Relaxed structures: P2/c ZnWO4(010) on R-3m GaGeTe(0001)

3 cells of ZnWO4(010) on 5 of GaGeTe(0001), with [10-1] along [10-10]; the film is strained by +4.9% and −1.2% in the plane and −1.3% along its normal. The learned potential PET-MAD placed the film on the substrate, for up to three pairs of terminations. DFT then relaxed up to 6 Å on each side of the interface, with the rest of the substrate held and the rest of the film rigid, and the same atoms of each slab alone.

The interface (20 Ga, 20 Ge, 96 O, 20 Te, 24 W and 24 Zn atoms), relaxed in r2SCAN+rVV10:
204
Lattice="0 7.0215 0 -10.1347 -3.5107 0 0 0 57.6" pbc="T T F"
Te -10.127 -3.508 6.9
Te -8.1 0.002 6.9
Te -4.046 0.002 6.9
Te -6.073 3.513 6.9
Te -2.019 3.513 6.9
Ga -8.101 -2.338 8.157
Ga -10.128 1.173 8.157
Ga -6.074 1.173 8.157
Ga -2.021 1.173 8.157
Ga -4.047 4.684 8.157
Ge -8.107 -2.341 10.58
Ge -6.08 1.17 10.58
Ge -2.026 1.17 10.58
Ge -4.053 4.681 10.58
Ge 0.001 4.681 10.58
Ge -6.081 -1.17 11.392
Ge -8.108 2.34 11.392
Ge -4.054 2.341 11.392
Ge 0 2.341 11.392
Ge -2.027 5.851 11.392
Ga -6.081 -1.17 13.816
Ga -8.108 2.34 13.816
Ga -4.054 2.341 13.816
Ga 0 2.341 13.816
Ga -2.027 5.851 13.816
Te -8.108 0 15.076
Te -4.054 0 15.076
Te 0 0 15.076
Te -6.081 3.511 15.076
Te -2.027 3.511 15.076
Te -6.081 -1.17 18.642
Te -8.108 2.34 18.642
Te -4.054 2.341 18.642
Te 0 2.341 18.642
Te -2.027 5.851 18.642
Ga -8.108 0 19.902
Ga -4.054 0 19.902
Ga 0 0 19.902
Ga -6.081 3.511 19.902
Ga -2.027 3.511 19.902
Ge -8.108 0 22.326
Ge -4.054 0 22.326
Ge 0 0 22.326
Ge -6.081 3.511 22.326
Ge -2.027 3.511 22.326
Ge -8.102 -2.344 23.128
Ge -6.079 1.17 23.135
Ge -2.03 1.172 23.115
Ge -4.048 4.684 23.127
Ge 0 4.684 23.109
Ga -2.032 1.175 25.536
Ga -0.001 4.693 25.523
Ga -8.102 -2.355 25.558
Ga -6.082 1.169 25.57
Ga -4.042 4.69 25.556
Te -6.07 -1.181 26.821
Te -8.127 2.316 26.819
Te -4.058 2.359 26.818
Te -0.001 2.355 26.758
Te -2.003 5.875 26.805
O -9.829 -2.737 29.633
O -3.579 0.393 29.624
O -6.444 0.818 29.624
O -6.957 3.898 29.634
O -0.198 3.944 29.636
O -3.071 4.325 29.634
Zn -8.386 0.621 30.201
Zn -1.639 0.591 30.205
Zn -5.014 4.114 30.193
W -5.012 0.605 30.66
W -8.391 4.113 30.668
W -1.636 4.118 30.67
O -8.094 -1.081 31.148
O -5.319 -1.219 31.154
O -8.687 2.29 31.178
O -1.931 2.29 31.152
O -4.707 2.428 31.157
O -1.341 5.941 31.178
O -3.653 0.541 32.346
O -6.373 0.669 32.344
O -7.032 4.056 32.349
O -9.75 -2.843 32.353
O -0.277 4.055 32.355
O -2.996 4.176 32.351
W -6.701 -1.148 32.803
W -10.081 2.361 32.814
W -3.326 2.359 32.805
Zn -10.082 -1.15 33.49
Zn -3.322 -1.149 33.49
Zn -6.706 2.36 33.489
O -5.309 -1.494 33.876
O -8.095 -0.802 33.873
O -8.687 2.013 33.887
O -1.932 2.014 33.875
O -4.719 2.706 33.877
O -1.339 6.221 33.887
O -9.775 -2.561 35.228
O -3.631 0.264 35.232
O -6.397 0.949 35.228
O -7.01 3.775 35.232
O -0.253 3.775 35.232
O -3.019 4.46 35.228
Zn -8.392 0.603 35.596
Zn -1.636 0.603 35.596
Zn -5.014 4.114 35.596
W -8.394 -2.905 36.324
W -5.016 0.606 36.324
W -1.638 4.117 36.324
O -5.352 -1.227 36.756
O -8.061 -1.072 36.763
O -8.73 2.284 36.756
O -1.974 2.284 36.756
O -4.682 2.439 36.763
O -1.304 5.95 36.763
O -9.746 -2.827 37.958
O -3.663 0.529 37.962
O -6.368 0.684 37.958
O -7.042 4.04 37.962
O -0.285 4.04 37.962
O -2.99 4.195 37.958
W -6.704 -1.15 38.396
W -10.082 2.361 38.396
W -3.326 2.361 38.396
Zn -10.081 -1.151 39.124
Zn -3.324 -1.151 39.124
Zn -6.702 2.36 39.124
O -5.318 -1.49 39.486
O -8.087 -0.806 39.489
O -8.697 2.021 39.486
O -1.94 2.021 39.486
O -4.709 2.705 39.489
O -1.331 6.216 39.489
O -9.775 -2.561 40.845
O -3.631 0.264 40.848
O -6.397 0.949 40.845
O -7.01 3.775 40.848
O -0.253 3.775 40.848
O -3.019 4.46 40.845
Zn -8.392 0.603 41.212
Zn -1.636 0.603 41.212
Zn -5.014 4.114 41.212
W -8.394 -2.905 41.94
W -5.016 0.606 41.94
W -1.638 4.117 41.94
O -5.352 -1.227 42.373
O -8.061 -1.072 42.38
O -8.73 2.284 42.373
O -1.974 2.284 42.373
O -4.682 2.439 42.38
O -1.304 5.95 42.38
O -9.746 -2.827 43.574
O -3.663 0.529 43.579
O -6.368 0.684 43.574
O -7.042 4.04 43.579
O -0.285 4.04 43.579
O -2.99 4.195 43.574
W -6.704 -1.15 44.012
W -10.082 2.361 44.012
W -3.326 2.361 44.012
Zn -10.081 -1.151 44.74
Zn -3.324 -1.151 44.74
Zn -6.702 2.36 44.74
O -5.318 -1.49 45.103
O -8.087 -0.806 45.105
O -8.697 2.021 45.103
O -1.94 2.021 45.103
O -4.709 2.705 45.105
O -1.331 6.216 45.105
O -9.786 -2.554 46.451
O -3.617 0.256 46.452
O -6.408 0.956 46.451
O -6.995 3.767 46.452
O -0.239 3.767 46.452
O -3.03 4.467 46.451
Zn -8.39 0.603 46.847
Zn -1.634 0.603 46.847
Zn -5.012 4.114 46.847
W -8.391 -2.906 47.519
W -5.013 0.605 47.519
W -1.635 4.115 47.519
O -5.34 -1.209 47.98
O -8.069 -1.089 47.986
O -8.718 2.302 47.98
O -1.962 2.302 47.98
O -4.691 2.422 47.986
O -1.313 5.932 47.986
O -9.787 -2.839 49.169
O -3.624 0.543 49.172
O -6.408 0.671 49.169
O -7.002 4.053 49.172
O -0.246 4.053 49.172
O -3.03 4.182 49.169
W -6.707 -1.148 49.682
W -10.086 2.363 49.682
W -3.329 2.363 49.682
Zn -10.086 -1.151 50.089
Zn -3.33 -1.151 50.089
Zn -6.708 2.36 50.089
O -5.26 -1.343 50.7
O -8.153 -0.954 50.703
O -8.639 2.168 50.7
O -1.882 2.168 50.7
O -4.774 2.557 50.703
O -1.396 6.068 50.703

The strained slab of P2/c ZnWO4(010) alone (96 O, 24 W and 24 Zn atoms), relaxed in r2SCAN+rVV10:
144
Lattice="0 7.0215 0 -10.1347 -3.5107 0 0 0 34.56" pbc="T T F"
O -9.835 -2.701 6.737
O -3.581 0.416 6.737
O -6.457 0.81 6.737
O -6.959 3.927 6.737
O -0.203 3.927 6.737
O -3.079 4.32 6.737
Zn -8.397 0.613 7.36
Zn -1.641 0.613 7.36
Zn -5.019 4.123 7.36
W -8.397 -2.898 7.765
W -5.019 0.612 7.765
W -1.641 4.123 7.765
O -5.316 -1.206 8.277
O -8.1 -1.079 8.277
O -8.695 2.304 8.277
O -1.938 2.304 8.277
O -4.722 2.432 8.277
O -1.344 5.943 8.277
O -9.763 -2.837 9.457
O -3.654 0.551 9.458
O -6.385 0.673 9.457
O -7.032 4.062 9.458
O -0.276 4.062 9.458
O -3.007 4.184 9.457
W -6.708 -1.143 9.922
W -10.087 2.368 9.922
W -3.33 2.368 9.922
Zn -10.087 -1.143 10.601
Zn -3.33 -1.143 10.601
Zn -6.708 2.368 10.601
O -5.314 -1.487 10.993
O -8.102 -0.798 10.994
O -8.692 2.024 10.993
O -1.936 2.024 10.993
O -4.724 2.713 10.994
O -1.346 6.223 10.994
O -9.78 -2.554 12.341
O -3.636 0.271 12.344
O -6.402 0.956 12.341
O -7.014 3.781 12.344
O -0.258 3.781 12.344
O -3.024 4.467 12.341
Zn -8.397 0.61 12.708
Zn -1.641 0.61 12.708
Zn -5.019 4.121 12.708
W -8.399 -2.898 13.436
W -5.021 0.613 13.436
W -1.643 4.124 13.436
O -5.357 -1.22 13.869
O -8.066 -1.065 13.876
O -8.735 2.291 13.869
O -1.978 2.291 13.869
O -4.687 2.446 13.876
O -1.309 5.957 13.876
O -9.751 -2.82 15.07
O -3.668 0.536 15.075
O -6.373 0.691 15.07
O -7.046 4.047 15.075
O -0.29 4.047 15.075
O -2.994 4.202 15.07
W -6.709 -1.143 15.508
W -10.087 2.367 15.508
W -3.33 2.367 15.508
Zn -10.085 -1.144 16.236
Zn -3.329 -1.144 16.236
Zn -6.707 2.367 16.236
O -5.323 -1.483 16.599
O -8.092 -0.799 16.601
O -8.701 2.027 16.599
O -1.945 2.027 16.599
O -4.713 2.712 16.601
O -1.335 6.223 16.601
O -9.78 -2.554 17.957
O -3.636 0.271 17.96
O -6.402 0.956 17.957
O -7.014 3.781 17.96
O -0.258 3.781 17.96
O -3.024 4.467 17.957
Zn -8.397 0.61 18.325
Zn -1.641 0.61 18.325
Zn -5.019 4.121 18.325
W -8.399 -2.898 19.052
W -5.021 0.613 19.052
W -1.643 4.124 19.052
O -5.357 -1.22 19.485
O -8.066 -1.065 19.492
O -8.735 2.291 19.485
O -1.978 2.291 19.485
O -4.687 2.446 19.492
O -1.309 5.957 19.492
O -9.751 -2.82 20.686
O -3.668 0.536 20.691
O -6.373 0.691 20.686
O -7.046 4.047 20.691
O -0.29 4.047 20.691
O -2.994 4.202 20.686
W -6.709 -1.143 21.124
W -10.087 2.367 21.124
W -3.33 2.367 21.124
Zn -10.085 -1.144 21.852
Zn -3.329 -1.144 21.852
Zn -6.707 2.367 21.852
O -5.323 -1.483 22.215
O -8.092 -0.799 22.217
O -8.701 2.027 22.215
O -1.945 2.027 22.215
O -4.713 2.712 22.217
O -1.335 6.223 22.217
O -9.791 -2.547 23.563
O -3.622 0.263 23.564
O -6.413 0.963 23.563
O -7 3.774 23.564
O -0.243 3.774 23.564
O -3.035 4.474 23.563
Zn -8.395 0.61 23.959
Zn -1.639 0.61 23.959
Zn -5.017 4.12 23.959
W -8.396 -2.899 24.631
W -5.018 0.611 24.631
W -1.64 4.122 24.631
O -5.345 -1.202 25.093
O -8.074 -1.082 25.099
O -8.723 2.308 25.093
O -1.966 2.308 25.093
O -4.696 2.428 25.099
O -1.318 5.939 25.099
O -9.791 -2.833 26.282
O -3.629 0.549 26.284
O -6.413 0.678 26.282
O -7.007 4.06 26.284
O -0.251 4.06 26.284
O -3.035 4.189 26.282
W -6.712 -1.141 26.795
W -10.091 2.37 26.795
W -3.334 2.37 26.795
Zn -10.091 -1.144 27.201
Zn -3.335 -1.144 27.201
Zn -6.713 2.367 27.201
O -5.265 -1.336 27.812
O -8.157 -0.947 27.815
O -8.643 2.175 27.812
O -1.887 2.175 27.812
O -4.779 2.564 27.815
O -1.401 6.075 27.815
